Relaxed structures from a DFT study of an adlayer of atomic Co on Co/Si-terminated CoSi2(110)

They can include metastable forms and reference structures, such as a clean host or a free molecule. Learned potentials proposed many of the starting structures, and made any amorphous part.

A slab (Co54Si60, net moment 28 μB), relaxed in rev-vdW-DF2 with the first 54 atoms held:
114
Lattice="11.3475 0 0 -3.7825 10.6985 0 0 0 22.5" pbc="T T F"
Co 0 0 6
Si 6.935 0.446 6
Si 9.456 1.337 6
Co 5.043 1.783 6
Si 0.63 2.229 6
Si 3.152 3.12 6
Co -1.261 3.566 6
Si 5.674 4.012 6
Si 8.195 4.904 6
Co 3.783 5.349 6
Si -0.63 5.795 6
Si 1.891 6.687 6
Co -2.522 7.132 6
Si 4.413 7.578 6
Si 6.935 8.47 6
Co 2.522 8.915 6
Si -1.891 9.361 6
Si 0.63 10.253 6
Si 1.261 0.446 7.891
Co 8.195 0.892 7.891
Si 3.783 1.337 7.891
Si 6.304 2.229 7.891
Co 1.891 2.675 7.891
Si 8.826 3.12 7.891
Si 0 4.012 7.891
Co 6.935 4.458 7.891
Si 2.522 4.904 7.891
Si 5.043 5.795 7.891
Co 0.63 6.241 7.891
Si 7.565 6.687 7.891
Si -1.261 7.578 7.891
Co 5.674 8.024 7.891
Si 1.261 8.47 7.891
Si 3.782 9.361 7.891
Co -0.63 9.807 7.891
Si 6.304 10.253 7.891
Co 0 0 9.783
Si 6.935 0.446 9.783
Si 9.456 1.337 9.783
Co 5.043 1.783 9.783
Si 0.63 2.229 9.783
Si 3.152 3.12 9.783
Co -1.261 3.566 9.783
Si 5.674 4.012 9.783
Si 8.195 4.904 9.783
Co 3.783 5.349 9.783
Si -0.63 5.795 9.783
Si 1.891 6.687 9.783
Co -2.522 7.132 9.783
Si 4.413 7.578 9.783
Si 6.935 8.47 9.783
Co 2.522 8.915 9.783
Si -1.891 9.361 9.783
Si 0.63 10.253 9.783
Si 1.235 0.423 11.633
Si 3.817 1.365 11.639
Si 6.29 2.226 11.621
Si 8.861 3.132 11.647
Si -0.076 3.989 11.649
Si 2.559 4.888 11.6
Si 5.005 5.756 11.619
Si -1.329 7.574 11.644
Si 1.305 8.495 11.598
Si 3.74 9.359 11.598
Si 6.361 10.259 11.615
Co 8.197 0.891 11.726
Co 1.868 2.665 11.736
Co 0.62 6.233 11.698
Si 7.618 6.708 11.652
Co 5.669 8.025 11.74
Co 6.955 4.456 11.753
Co -0.618 9.823 11.777
Co 0.002 0.01 13.541
Co 7.52 2.668 13.536
Co 1.282 4.464 13.485
Co 3.809 5.207 13.539
Co 6.273 6.204 13.484
Co 0.055 8.008 13.466
Co 2.549 8.916 13.548
Co 5.004 9.821 13.485
Co 2.582 0.954 13.557
Si 9.491 1.376 13.583
Co 5.041 1.902 13.566
Si -0.67 5.765 13.609
Si 1.972 6.662 13.552
Co 8.809 7.138 13.619
Si 4.364 7.513 13.613
Co 10.069 3.561 13.656
Si 6.938 8.47 13.735
Si -1.907 9.364 13.708
Si 0.721 10.314 13.706
Si 6.85 0.465 13.844
Si 0.687 2.257 13.758
Si 8.207 4.858 13.864
Si 5.829 4.004 14.317
Si 3.248 3.092 14.365
Co 0.613 6.42 15.403
Co 8.38 0.843 15.49
Co 10.775 1.508 15.493
Co 3.051 7.059 15.488
Co 0.123 3.986 15.626
Co -1.789 5.825 15.614
Co 5.525 7.584 15.562
Co -1.128 8.242 15.602
Co 1.233 8.76 15.557
Co 3.848 9.316 15.577
Co 6.319 9.864 15.588
Co 2.365 4.736 15.7
Co 7.121 5.747 15.716
Co -2.694 10.373 15.684
Co -0.411 10.6 15.681
Co 1.795 2.09 15.772
Co 4.748 5.378 15.785
Co 7.918 7.983 15.817

A slab (Co59Si60, net moment 35.9 μB), relaxed in rev-vdW-DF2 with the first 54 atoms held:
119
Lattice="11.3475 0 0 -3.7825 10.6985 0 0 0 22.5" pbc="T T F"
Co 0 0 6
Si 6.935 0.446 6
Si 9.456 1.337 6
Co 5.043 1.783 6
Si 0.63 2.229 6
Si 3.152 3.12 6
Co -1.261 3.566 6
Si 5.674 4.012 6
Si 8.195 4.904 6
Co 3.783 5.349 6
Si -0.63 5.795 6
Si 1.891 6.687 6
Co -2.522 7.132 6
Si 4.413 7.578 6
Si 6.935 8.47 6
Co 2.522 8.915 6
Si -1.891 9.361 6
Si 0.63 10.253 6
Si 1.261 0.446 7.891
Co 8.195 0.892 7.891
Si 3.783 1.337 7.891
Si 6.304 2.229 7.891
Co 1.891 2.675 7.891
Si 8.826 3.12 7.891
Si 0 4.012 7.891
Co 6.935 4.458 7.891
Si 2.522 4.904 7.891
Si 5.043 5.795 7.891
Co 0.63 6.241 7.891
Si 7.565 6.687 7.891
Si -1.261 7.578 7.891
Co 5.674 8.024 7.891
Si 1.261 8.47 7.891
Si 3.782 9.361 7.891
Co -0.63 9.807 7.891
Si 6.304 10.253 7.891
Co 0 0 9.783
Si 6.935 0.446 9.783
Si 9.456 1.337 9.783
Co 5.043 1.783 9.783
Si 0.63 2.229 9.783
Si 3.152 3.12 9.783
Co -1.261 3.566 9.783
Si 5.674 4.012 9.783
Si 8.195 4.904 9.783
Co 3.783 5.349 9.783
Si -0.63 5.795 9.783
Si 1.891 6.687 9.783
Co -2.522 7.132 9.783
Si 4.413 7.578 9.783
Si 6.935 8.47 9.783
Co 2.522 8.915 9.783
Si -1.891 9.361 9.783
Si 0.63 10.253 9.783
Si 1.211 0.427 11.624
Si 3.838 1.346 11.617
Si 6.263 2.208 11.626
Si 8.885 3.141 11.649
Si -0.062 4.001 11.634
Si 2.572 4.927 11.616
Si 4.996 5.784 11.621
Si 7.617 6.698 11.632
Si -1.316 7.556 11.638
Si 1.311 8.485 11.639
Si 3.724 9.349 11.645
Si 6.366 10.276 11.633
Co 1.892 2.675 11.723
Co 6.939 4.455 11.75
Co 0.627 6.24 11.748
Co 5.675 8.026 11.742
Co -0.634 9.803 11.744
Co 8.203 0.897 11.762
Co 2.528 0.897 13.505
Co 7.556 2.667 13.548
Co 1.275 4.457 13.501
Co 6.285 6.236 13.532
Co -0.017 8.018 13.523
Co 5.075 9.819 13.516
Co 0.028 0.01 13.61
Co 5.044 1.775 13.58
Si 0.618 2.23 13.646
Si 3.19 3.133 13.618
Co -1.25 3.583 13.628
Co 3.781 5.356 13.58
Co 8.813 7.118 13.598
Si 6.979 8.483 13.635
Co 2.522 8.919 13.609
Si 0.666 10.251 13.65
Si 6.916 0.431 13.736
Si 9.5 1.359 13.702
Si 5.636 3.996 13.653
Si 8.207 4.906 13.703
Si 1.922 6.714 13.65
Si 4.384 7.578 13.695
Si -1.887 9.357 13.726
Si -0.616 5.801 13.766
Co 1.932 2.699 15.491
Co 4.366 3.551 15.544
Co 6.857 4.401 15.546
Co 5.721 8.043 15.524
Co 8.226 0.934 15.589
Co 3.789 1.254 15.649
Co -0.537 1.854 15.582
Co 2.487 4.988 15.648
Co 9.434 5.313 15.633
Co 0.677 6.516 15.576
Co 3.068 7.29 15.591
Co 8.157 8.914 15.584
Co -0.487 9.637 15.554
Co 1.878 10.493 15.608
Co 1.401 0.415 15.68
Co 6.238 2.117 15.699
Co 8.817 3.119 15.707
Co 0.108 4.171 15.682
Co 4.96 5.834 15.689
Co 7.516 6.632 15.696
Co -1.364 7.533 15.69
Co 3.898 9.418 15.661
Co 6.339 10.314 15.698

A slab (Co59Si60, net moment 36.6 μB), relaxed in rev-vdW-DF2 with the first 54 atoms held:
119
Lattice="11.3475 0 0 -3.7825 10.6985 0 0 0 22.5" pbc="T T F"
Co 0 0 6
Si 6.935 0.446 6
Si 9.456 1.337 6
Co 5.043 1.783 6
Si 0.63 2.229 6
Si 3.152 3.12 6
Co -1.261 3.566 6
Si 5.674 4.012 6
Si 8.195 4.904 6
Co 3.783 5.349 6
Si -0.63 5.795 6
Si 1.891 6.687 6
Co -2.522 7.132 6
Si 4.413 7.578 6
Si 6.935 8.47 6
Co 2.522 8.915 6
Si -1.891 9.361 6
Si 0.63 10.253 6
Si 1.261 0.446 7.891
Co 8.195 0.892 7.891
Si 3.783 1.337 7.891
Si 6.304 2.229 7.891
Co 1.891 2.675 7.891
Si 8.826 3.12 7.891
Si 0 4.012 7.891
Co 6.935 4.458 7.891
Si 2.522 4.904 7.891
Si 5.043 5.795 7.891
Co 0.63 6.241 7.891
Si 7.565 6.687 7.891
Si -1.261 7.578 7.891
Co 5.674 8.024 7.891
Si 1.261 8.47 7.891
Si 3.782 9.361 7.891
Co -0.63 9.807 7.891
Si 6.304 10.253 7.891
Co 0 0 9.783
Si 6.935 0.446 9.783
Si 9.456 1.337 9.783
Co 5.043 1.783 9.783
Si 0.63 2.229 9.783
Si 3.152 3.12 9.783
Co -1.261 3.566 9.783
Si 5.674 4.012 9.783
Si 8.195 4.904 9.783
Co 3.783 5.349 9.783
Si -0.63 5.795 9.783
Si 1.891 6.687 9.783
Co -2.522 7.132 9.783
Si 4.413 7.578 9.783
Si 6.935 8.47 9.783
Co 2.522 8.915 9.783
Si -1.891 9.361 9.783
Si 0.63 10.253 9.783
Si 1.198 0.437 11.634
Si 3.833 1.365 11.627
Si 6.242 2.217 11.635
Si 8.888 3.132 11.635
Si -0.051 3.985 11.627
Si 2.584 4.912 11.634
Si 4.988 5.779 11.648
Si 7.618 6.711 11.634
Si -1.314 7.564 11.62
Si 1.314 8.484 11.62
Si 3.73 9.336 11.633
Si 6.359 10.269 11.648
Co 8.186 0.884 11.742
Co 6.944 4.465 11.742
Co 0.63 6.239 11.725
Co -0.63 9.809 11.725
Co 1.891 2.675 11.767
Co 5.674 8.024 11.768
Co 2.52 0.905 13.508
Co 7.565 2.675 13.514
Co 1.262 4.444 13.508
Co 6.326 6.251 13.545
Co 0 8.024 13.511
Co 5.02 9.796 13.545
Co -0.002 0.018 13.624
Si 9.466 1.337 13.649
Co 5.027 1.803 13.612
Co -1.245 3.547 13.612
Si 5.663 4.013 13.649
Co 3.784 5.331 13.624
Si -0.658 5.778 13.614
Si 1.921 6.687 13.621
Co -2.51 7.143 13.601
Co 2.509 8.905 13.601
Si -1.921 9.361 13.621
Si 0.657 10.269 13.615
Si 6.877 0.434 13.653
Si 8.252 4.915 13.654
Si 4.385 7.554 13.72
Si 6.963 8.493 13.719
Si 0.67 2.24 13.878
Si 3.112 3.108 13.88
Co 5.573 0.051 15.548
Co 8.141 0.817 15.522
Co 6.989 4.533 15.523
Co -1.79 5.299 15.548
Co 0.644 6.165 15.466
Co -0.644 9.883 15.467
Co 10.586 1.725 15.617
Co 4.544 3.623 15.618
Co 3.08 6.995 15.579
Co 5.674 8.024 15.59
Co -3.08 9.052 15.578
Co 1.331 0.698 15.682
Co 3.617 1.488 15.677
Co 6.365 2.256 15.681
Co 8.765 3.093 15.681
Co 0.167 3.861 15.677
Co 2.451 4.651 15.682
Co 5.08 5.829 15.707
Co 7.65 6.751 15.703
Co -1.211 7.601 15.674
Co 1.211 8.447 15.674
Co 3.698 9.296 15.702
Co 6.267 10.219 15.706

A slab (Co59Si60, net moment 35.9 μB), relaxed in rev-vdW-DF2 with the first 54 atoms held:
119
Lattice="11.3475 0 0 -3.7825 10.6985 0 0 0 22.5" pbc="T T F"
Co 0 0 6
Si 6.935 0.446 6
Si 9.456 1.337 6
Co 5.043 1.783 6
Si 0.63 2.229 6
Si 3.152 3.12 6
Co -1.261 3.566 6
Si 5.674 4.012 6
Si 8.195 4.904 6
Co 3.783 5.349 6
Si -0.63 5.795 6
Si 1.891 6.687 6
Co -2.522 7.132 6
Si 4.413 7.578 6
Si 6.935 8.47 6
Co 2.522 8.915 6
Si -1.891 9.361 6
Si 0.63 10.253 6
Si 1.261 0.446 7.891
Co 8.195 0.892 7.891
Si 3.783 1.337 7.891
Si 6.304 2.229 7.891
Co 1.891 2.675 7.891
Si 8.826 3.12 7.891
Si 0 4.012 7.891
Co 6.935 4.458 7.891
Si 2.522 4.904 7.891
Si 5.043 5.795 7.891
Co 0.63 6.241 7.891
Si 7.565 6.687 7.891
Si -1.261 7.578 7.891
Co 5.674 8.024 7.891
Si 1.261 8.47 7.891
Si 3.782 9.361 7.891
Co -0.63 9.807 7.891
Si 6.304 10.253 7.891
Co 0 0 9.783
Si 6.935 0.446 9.783
Si 9.456 1.337 9.783
Co 5.043 1.783 9.783
Si 0.63 2.229 9.783
Si 3.152 3.12 9.783
Co -1.261 3.566 9.783
Si 5.674 4.012 9.783
Si 8.195 4.904 9.783
Co 3.783 5.349 9.783
Si -0.63 5.795 9.783
Si 1.891 6.687 9.783
Co -2.522 7.132 9.783
Si 4.413 7.578 9.783
Si 6.935 8.47 9.783
Co 2.522 8.915 9.783
Si -1.891 9.361 9.783
Si 0.63 10.253 9.783
Si 1.21 0.427 11.625
Si 3.839 1.345 11.618
Si 6.262 2.208 11.627
Si 8.885 3.142 11.649
Si -0.061 4.001 11.634
Si 2.571 4.927 11.615
Si 4.996 5.785 11.621
Si 7.617 6.698 11.631
Si -1.316 7.556 11.638
Si 1.312 8.485 11.639
Si 3.725 9.349 11.645
Si 6.366 10.277 11.633
Co 1.893 2.673 11.723
Co 6.939 4.456 11.749
Co 0.627 6.241 11.748
Co 5.674 8.027 11.743
Co -0.635 9.803 11.742
Co 8.203 0.898 11.762
Co 2.528 0.895 13.508
Co 7.556 2.668 13.548
Co 1.276 4.456 13.498
Co 6.284 6.237 13.533
Co -0.017 8.019 13.522
Co 5.076 9.819 13.516
Co 0.026 0.012 13.61
Co 5.044 1.775 13.583
Si 0.618 2.231 13.648
Si 3.19 3.132 13.618
Co -1.251 3.586 13.627
Co 3.781 5.355 13.576
Co 8.812 7.118 13.598
Si 6.979 8.483 13.637
Co 2.523 8.921 13.609
Si 0.668 10.251 13.644
Si 6.919 0.432 13.733
Si 9.499 1.361 13.704
Si 5.636 3.996 13.653
Si 8.206 4.907 13.701
Si 1.922 6.714 13.656
Si 4.383 7.578 13.699
Si -1.892 9.355 13.72
Si -0.615 5.803 13.767
Co 1.927 2.718 15.492
Co 4.361 3.57 15.544
Co 6.852 4.421 15.545
Co 5.716 8.06 15.526
Co -0.498 9.659 15.543
Co 8.219 0.952 15.591
Co -0.544 1.872 15.584
Co 2.482 5.006 15.644
Co 9.427 5.332 15.631
Co 0.67 6.533 15.581
Co 3.06 7.31 15.6
Co 8.153 8.932 15.585
Co 1.874 10.515 15.599
Co 1.39 0.434 15.681
Co 3.783 1.273 15.653
Co 6.233 2.139 15.7
Co 8.812 3.137 15.707
Co 0.102 4.19 15.681
Co 4.95 5.853 15.688
Co 7.51 6.65 15.695
Co -1.369 7.552 15.689
Co 3.894 9.435 15.661
Co 6.333 10.332 15.7

A slab (Co59Si60, net moment 36.8 μB), relaxed in rev-vdW-DF2 with the first 54 atoms held:
119
Lattice="11.3475 0 0 -3.7825 10.6985 0 0 0 22.5" pbc="T T F"
Co 0 0 6
Si 6.935 0.446 6
Si 9.456 1.337 6
Co 5.043 1.783 6
Si 0.63 2.229 6
Si 3.152 3.12 6
Co -1.261 3.566 6
Si 5.674 4.012 6
Si 8.195 4.904 6
Co 3.783 5.349 6
Si -0.63 5.795 6
Si 1.891 6.687 6
Co -2.522 7.132 6
Si 4.413 7.578 6
Si 6.935 8.47 6
Co 2.522 8.915 6
Si -1.891 9.361 6
Si 0.63 10.253 6
Si 1.261 0.446 7.891
Co 8.195 0.892 7.891
Si 3.783 1.337 7.891
Si 6.304 2.229 7.891
Co 1.891 2.675 7.891
Si 8.826 3.12 7.891
Si 0 4.012 7.891
Co 6.935 4.458 7.891
Si 2.522 4.904 7.891
Si 5.043 5.795 7.891
Co 0.63 6.241 7.891
Si 7.565 6.687 7.891
Si -1.261 7.578 7.891
Co 5.674 8.024 7.891
Si 1.261 8.47 7.891
Si 3.782 9.361 7.891
Co -0.63 9.807 7.891
Si 6.304 10.253 7.891
Co 0 0 9.783
Si 6.935 0.446 9.783
Si 9.456 1.337 9.783
Co 5.043 1.783 9.783
Si 0.63 2.229 9.783
Si 3.152 3.12 9.783
Co -1.261 3.566 9.783
Si 5.674 4.012 9.783
Si 8.195 4.904 9.783
Co 3.783 5.349 9.783
Si -0.63 5.795 9.783
Si 1.891 6.687 9.783
Co -2.522 7.132 9.783
Si 4.413 7.578 9.783
Si 6.935 8.47 9.783
Co 2.522 8.915 9.783
Si -1.891 9.361 9.783
Si 0.63 10.253 9.783
Si 1.202 0.434 11.636
Si 3.83 1.354 11.617
Si 6.257 2.212 11.617
Si 8.886 3.132 11.636
Si -0.059 3.989 11.648
Si 2.562 4.926 11.622
Si 4.996 5.794 11.62
Si 7.616 6.706 11.634
Si -1.312 7.558 11.634
Si 1.308 8.469 11.62
Si 3.743 9.338 11.622
Si 6.363 10.275 11.648
Co 8.206 0.887 11.748
Co 1.881 2.678 11.748
Co 6.94 4.463 11.739
Co -0.636 9.8 11.739
Co 0.63 6.236 11.759
Co 5.675 8.028 11.759
Co 2.535 0.898 13.52
Co 7.551 2.667 13.52
Co 6.293 6.25 13.542
Co 0.013 8.013 13.542
Co 5.037 9.794 13.55
Co 0.016 0.018 13.624
Si 6.897 0.428 13.626
Co 5.043 1.782 13.577
Si 3.189 3.137 13.626
Co 10.071 3.547 13.625
Si 5.638 4.002 13.618
Co 1.268 4.471 13.55
Co 3.784 5.354 13.57
Si -0.69 5.765 13.622
Co -2.521 7.132 13.602
Si 6.993 8.498 13.623
Co 2.521 8.909 13.569
Si 0.667 10.262 13.618
Si 9.463 1.331 13.72
Si 0.625 2.235 13.723
Si 8.196 4.905 13.673
Si -1.892 9.358 13.671
Si 1.953 6.708 13.803
Si 4.354 7.556 13.802
Co 8.124 0.754 15.54
Co 1.964 2.813 15.54
Co 4.401 3.637 15.52
Co 6.831 4.508 15.512
Co 0.512 6.187 15.532
Co 5.792 8.076 15.533
Co -0.526 9.757 15.51
Co 1.903 10.627 15.522
Co -0.63 1.782 15.622
Co 9.41 5.285 15.57
Co -3.106 8.981 15.57
Co 1.369 0.516 15.693
Co 3.804 1.351 15.675
Co 6.282 2.215 15.676
Co 8.719 3.05 15.692
Co -0.01 3.991 15.712
Co 2.579 5.148 15.682
Co 4.893 5.947 15.674
Co 7.592 6.701 15.699
Co -1.287 7.563 15.7
Co 1.41 8.316 15.674
Co 3.726 9.118 15.682
Co 6.314 10.274 15.713
